Relaxed structures: Ni(111) on Ca-ended CaTiO3(010) (orthorhombic perovskite structure)

The metal film is strained to fit the substrate, and the learned potential PET-MAD placed it. DFT then relaxed the substrate's upper half and the film's two nearest planes, with the rest of the film rigid.

The substrate's slab alone (32 Ca, 96 O and 32 Ti atoms), relaxed in r2SCAN+rVV10:
160
Lattice="5.3505 5.4347 0 -10.701 10.8694 0 0 0 32.7279" pbc="T T F"
O 1.167 3.881 5.5
O -3.841 6.599 5.5
O 1.509 6.599 5.5
O -4.183 9.316 5.5
O 1.167 9.316 5.5
O -9.192 12.033 5.5
O -3.841 12.033 5.5
O -4.183 14.751 5.5
Ti 2.575 2.798 5.876
Ti -5.249 5.515 5.876
Ti 0.102 5.515 5.876
Ti -2.776 8.232 5.876
Ti 2.575 8.232 5.876
Ti -10.599 10.95 5.876
Ti -5.249 10.95 5.876
Ti -2.776 13.667 5.876
O -1.208 1.426 6.039
O -1.466 4.143 6.039
O 3.884 4.143 6.039
O -6.558 6.861 6.039
O -1.208 6.86 6.039
O -6.817 9.578 6.039
O -1.466 9.578 6.039
O -6.558 12.295 6.039
Ca -0.094 2.89 7.539
Ca -2.58 5.608 7.539
Ca 2.77 5.608 7.539
Ca -5.445 8.325 7.539
Ca -0.094 8.325 7.539
Ca -7.931 11.042 7.539
Ca -2.58 11.042 7.539
Ca -5.445 13.76 7.539
O 2.238 2.638 7.677
O -4.913 5.356 7.677
O 0.438 5.356 7.677
O -3.112 8.073 7.677
O 2.238 8.073 7.677
O -10.263 10.79 7.677
O -4.913 10.79 7.677
O -3.112 13.508 7.677
O -1.126 1.592 9.255
O -1.549 4.309 9.255
O 3.802 4.309 9.255
O -6.476 7.027 9.255
O -1.126 7.027 9.255
O -6.899 9.744 9.255
O -1.549 9.744 9.255
O -6.476 12.461 9.255
Ti -0.014 5.365 9.607
Ti -2.66 8.082 9.607
Ti 2.691 8.082 9.607
Ti -5.365 10.8 9.607
Ti -0.014 10.8 9.607
Ti -8.01 13.517 9.607
Ti -2.66 13.517 9.607
Ti -5.365 16.234 9.607
O 1.13 3.892 9.913
O -3.805 6.61 9.913
O 1.546 6.61 9.913
O -4.22 9.327 9.913
O 1.13 9.327 9.913
O -9.155 12.044 9.913
O -3.805 12.044 9.913
O -4.22 14.761 9.913
Ca 0.046 2.489 11.477
O -2.262 2.82 11.477
Ca -2.721 5.206 11.477
Ca 2.629 5.206 11.477
O -0.414 5.537 11.477
O 4.937 5.537 11.477
Ca -5.304 7.923 11.477
Ca 0.046 7.923 11.477
O -7.612 8.255 11.477
O -2.262 8.255 11.477
Ca -8.072 10.641 11.477
Ca -2.721 10.641 11.477
O -5.764 10.972 11.477
O -0.414 10.972 11.477
Ca -5.304 13.358 11.477
O -7.612 13.689 11.477
O 1.117 3.856 13.071
O -3.793 6.573 13.071
O 1.558 6.573 13.071
O -4.233 9.291 13.071
O 1.117 9.291 13.071
O -9.143 12.008 13.071
O -3.793 12.008 13.071
O -4.233 14.725 13.071
Ti 0.005 0.015 13.393
Ti -2.68 2.733 13.394
Ti 2.67 2.733 13.394
Ti -5.346 5.45 13.393
Ti 0.005 5.45 13.393
Ti -8.031 8.168 13.394
Ti -2.68 8.168 13.394
Ti -5.346 10.885 13.393
O -1.118 1.578 13.683
O -1.557 4.295 13.683
O 3.794 4.295 13.683
O -6.469 7.013 13.683
O -1.118 7.013 13.683
O -6.907 9.73 13.683
O -1.557 9.73 13.683
O -6.469 12.447 13.683
Ca -0.034 2.947 15.249
Ca -2.64 5.664 15.25
Ca 2.71 5.664 15.25
Ca -5.385 8.381 15.249
Ca -0.034 8.381 15.249
Ca -7.991 11.098 15.25
Ca -2.64 11.098 15.25
Ca -5.385 13.816 15.249
O 2.278 2.621 15.281
O -4.952 5.338 15.281
O 0.398 5.338 15.281
O -3.073 8.056 15.281
O 2.278 8.055 15.281
O -10.303 10.773 15.281
O -4.952 10.773 15.281
O -3.073 13.49 15.281
O -1.079 1.634 16.924
O -1.594 4.351 16.924
O 3.757 4.351 16.924
O -6.43 7.069 16.924
O -1.079 7.069 16.924
O -6.944 9.786 16.924
O -1.594 9.786 16.924
O -6.43 12.503 16.924
Ti 0.002 5.38 17.243
Ti -2.675 8.098 17.243
Ti 2.675 8.098 17.243
Ti -5.349 10.815 17.243
Ti 0.002 10.815 17.243
Ti -8.026 13.532 17.243
Ti -2.675 13.532 17.243
Ti -5.349 16.25 17.243
O 1.079 3.821 17.473
O -3.751 6.538 17.474
O 1.599 6.538 17.474
O -4.272 9.256 17.473
O 1.079 9.256 17.473
O -9.102 11.973 17.474
O -3.751 11.973 17.474
O -4.272 14.691 17.473
Ca -0.084 2.448 18.904
Ca -2.589 5.166 18.904
Ca 2.761 5.166 18.904
Ca -5.434 7.883 18.904
Ca -0.084 7.883 18.904
Ca -7.94 10.6 18.904
Ca -2.589 10.6 18.904
Ca -5.434 13.318 18.904
O -2.329 2.85 19.094
O -0.345 5.568 19.094
O 5.006 5.568 19.094
O -7.679 8.285 19.094
O -2.329 8.285 19.094
O -5.695 11.002 19.094
O -0.345 11.002 19.094
O -7.679 13.719 19.094

The strained film alone (84 Ni atoms), relaxed in r2SCAN+rVV10:
84
Lattice="5.3505 5.4347 0 -10.701 10.8694 0 0 0 32.7279" pbc="T T F"
Ni 0.302 0.478 21.391
Ni 2.086 2.29 21.391
Ni -0.462 2.807 21.391
Ni -3.01 3.325 21.391
Ni 3.869 4.101 21.391
Ni 1.321 4.619 21.391
Ni -1.227 5.137 21.391
Ni -3.774 5.654 21.391
Ni 3.105 6.431 21.391
Ni 0.557 6.948 21.391
Ni -1.991 7.466 21.391
Ni -4.539 7.983 21.391
Ni -7.087 8.501 21.391
Ni -0.207 9.277 21.391
Ni -2.755 9.795 21.391
Ni -5.303 10.312 21.391
Ni -7.851 10.83 21.391
Ni -0.972 11.606 21.391
Ni -3.52 12.124 21.391
Ni -6.068 12.642 21.391
Ni -4.284 14.453 21.391
Ni 0.676 1.893 23.332
Ni -1.872 2.41 23.332
Ni 2.459 3.704 23.332
Ni -0.089 4.222 23.332
Ni -2.637 4.74 23.332
Ni 4.243 5.516 23.332
Ni 1.695 6.034 23.332
Ni -0.853 6.551 23.332
Ni -3.401 7.069 23.332
Ni -5.949 7.586 23.332
Ni 0.93 8.363 23.332
Ni -1.617 8.88 23.332
Ni -4.165 9.398 23.332
Ni -6.713 9.916 23.332
Ni -9.261 10.433 23.332
Ni 0.166 10.692 23.332
Ni -2.382 11.21 23.332
Ni -4.93 11.727 23.332
Ni -7.477 12.245 23.332
Ni -3.146 13.539 23.332
Ni -5.694 14.056 23.332
Ni -0.733 1.499 25.281
Ni 1.05 3.311 25.281
Ni -1.497 3.828 25.281
Ni -4.045 4.346 25.281
Ni 2.834 5.122 25.281
Ni 0.286 5.64 25.281
Ni -2.262 6.157 25.281
Ni -4.81 6.675 25.281
Ni 2.07 7.451 25.281
Ni -0.478 7.969 25.281
Ni -3.026 8.486 25.281
Ni -5.574 9.004 25.281
Ni -8.122 9.522 25.281
Ni -1.243 10.298 25.281
Ni -3.79 10.816 25.281
Ni -6.338 11.333 25.281
Ni -8.886 11.851 25.281
Ni -2.007 12.627 25.281
Ni -4.555 13.145 25.281
Ni -7.103 13.662 25.281
Ni -5.319 15.474 25.281
Ni 0.371 0.55 27.282
Ni 2.154 2.362 27.282
Ni -0.393 2.879 27.282
Ni -2.941 3.397 27.282
Ni 3.938 4.173 27.282
Ni 1.39 4.691 27.282
Ni -1.158 5.208 27.282
Ni -3.706 5.726 27.282
Ni 3.174 6.502 27.282
Ni 0.626 7.02 27.282
Ni -1.922 7.538 27.282
Ni -4.47 8.055 27.282
Ni -7.018 8.573 27.282
Ni -0.139 9.349 27.282
Ni -2.686 9.867 27.282
Ni -5.234 10.384 27.282
Ni -7.782 10.902 27.282
Ni -0.903 11.678 27.282
Ni -3.451 12.196 27.282
Ni -5.999 12.713 27.282
Ni -4.215 14.525 27.282
